Relaxed structures from a DFT study of interstitial H next to interstitial O in ZrO2 (P21/c)

They can include metastable forms, forms that only their symmetry keeps from distorting, and reference structures, such as a clean host or a free molecule. Many lattices were held, and may come from another functional. Learned potentials proposed many of the starting structures, and made any amorphous part.

A supercell with the defect (1 H, 97 O and 48 Zr atoms, net moment 1 μB), relaxed in HSE06:
146
Lattice="-4.2917 -10.4497 -5.2508 4.2917 -10.4497 5.2508 -11.1685 5.2249 5.2802" pbc="T T T"
Zr -3.385 -10.222 -3.723
O -4.961 -9.111 -2.735
O -4.496 -11.8 -2.496
O -4.499 -6.562 -2.496
O -2.62 -14.783 -1.827
O -7.835 -9.682 -1.819
O -2.616 -9.55 -1.843
O -2.607 -4.329 -1.829
Zr -6.066 -10.684 -1.522
Zr -6.127 -5.472 -1.457
Zr -3.816 -13.284 -1.093
Zr -8.958 -8.098 -1.133
Zr -3.819 -8.05 -1.104
O -7.119 -7.236 -1.022
O -2.105 -17.389 -0.779
O -7.25 -12.199 -0.788
O -2.108 -12.168 -0.787
O -2.088 -6.951 -0.797
O -12.399 -6.939 -0.764
O -0.23 -19.625 -0.111
O -5.388 -14.406 -0.117
O -0.232 -14.404 -0.123
O -10.544 -9.189 -0.104
O -5.37 -9.204 -0.104
O -0.209 -9.181 -0.138
O -10.533 -3.968 -0.109
O -0.219 -3.96 -0.122
O -5.345 -3.936 -0.119
O -4.931 -11.726 0.134
O -10.046 -6.507 0.141
O -4.854 -6.539 0.124
O -7.23 -5.536 0.633
O -8.187 -8.778 0.745
O -3.065 -13.94 0.809
O -3.032 -8.749 0.788
O -13.351 -3.506 0.819
O -3.033 -3.519 0.8
O -8.319 -3.318 0.893
Zr -6.489 -7.654 1.035
Zr -1.35 -18.047 1.131
Zr -6.493 -12.842 1.119
Zr -1.339 -12.847 1.116
Zr -11.641 -7.612 1.127
Zr -1.329 -7.625 1.091
Zr -11.641 -2.386 1.122
Zr -1.329 -2.397 1.102
Zr -6.509 -2.33 1.115
H -6.814 -4.852 1.185
Zr 0.892 -15.463 1.545
Zr -4.25 -15.444 1.534
Zr -9.401 -10.224 1.538
Zr -4.239 -10.23 1.531
Zr 0.914 -10.232 1.525
Zr -9.387 -5.005 1.532
Zr -4.225 -5.014 1.518
Zr 0.909 -5.006 1.525
Zr -4.235 0.21 1.522
O -2.526 -16.516 1.823
O -7.692 -11.345 1.85
O -2.531 -11.344 1.842
O -2.529 -6.13 1.84
O -2.522 -0.901 1.821
O -7.662 -0.818 1.834
O -12.852 -6.123 1.854
O -7.971 -6.552 2.232
O -5.822 -14.323 2.515
O -0.663 -14.332 2.516
O -10.965 -9.106 2.526
O -5.804 -9.09 2.498
O -0.649 -9.11 2.495
O -10.941 -3.895 2.508
O -5.887 -3.925 2.467
O -0.66 -3.89 2.509
O -5.812 1.345 2.503
O -5.351 -17.019 2.754
O -10.511 -11.788 2.776
O -5.36 -11.779 2.767
O -0.201 -11.791 2.755
O -10.55 -6.564 2.782
O -0.204 -6.569 2.754
O -5.416 -6.54 2.75
O -5.373 -1.372 2.757
O -10.501 -1.349 2.767
O -8.628 -14.777 3.449
O -8.628 -9.521 3.422
O -3.48 -9.542 3.426
O 1.674 -9.544 3.424
O -8.592 -4.341 3.402
O -3.512 -4.338 3.416
O -8.638 0.902 3.444
O -3.514 -14.78 3.455
Zr -6.908 -15.899 3.747
Zr -6.934 -10.657 3.739
Zr -1.761 -10.66 3.724
Zr -1.769 -5.445 3.731
Zr -6.926 -0.212 3.748
Zr -12.079 -10.674 3.76
Zr -12.09 -5.451 3.754
Zr -6.901 -5.464 3.847
Zr -12.069 -0.232 3.754
Zr 0.479 -13.292 4.149
Zr -4.682 -8.053 4.148
Zr -9.834 -13.279 4.185
Zr -4.688 -13.254 4.177
Zr -9.844 -8.056 4.185
Zr 0.48 -8.052 4.156
Zr -9.809 -2.851 4.154
Zr -4.672 -2.833 4.165
Zr -9.824 2.394 4.187
O -8.124 -12.155 4.479
O -2.959 -12.157 4.461
O 2.193 -12.166 4.467
O -2.982 -6.925 4.465
O -8.11 -1.72 4.469
O -8.164 -6.897 4.576
O -6.251 -9.156 5.137
O -1.093 -9.167 5.123
O -6.232 -3.954 5.16
O -10.944 -11.719 5.409
O -5.809 -11.687 5.383
O -0.634 -11.704 5.376
O -10.949 -6.498 5.414
O -5.792 -6.494 5.417
O -0.644 -6.487 5.376
O -10.926 -1.276 5.4
O -5.785 -1.276 5.395
O -10.936 3.956 5.407
O -3.924 -8.715 6.048
O -9.04 -3.534 6.046
O -9.069 -8.75 6.074
O 1.227 -8.715 6.074
O -3.913 -3.51 6.061
O -9.06 1.715 6.077
Zr -7.368 -7.626 6.409
Zr -2.203 -7.612 6.354
Zr -7.351 -2.387 6.38
Zr -5.112 -10.21 6.79
Zr -5.096 -4.998 6.823
O -8.549 -11.355 7.117
O -8.555 -6.129 7.144
O -3.395 -6.122 7.107
O -8.553 -0.907 7.114
O -6.672 -9.112 7.783
O -6.67 -3.877 7.787
O -6.218 -6.568 8.039
Zr -7.787 -5.446 9.022
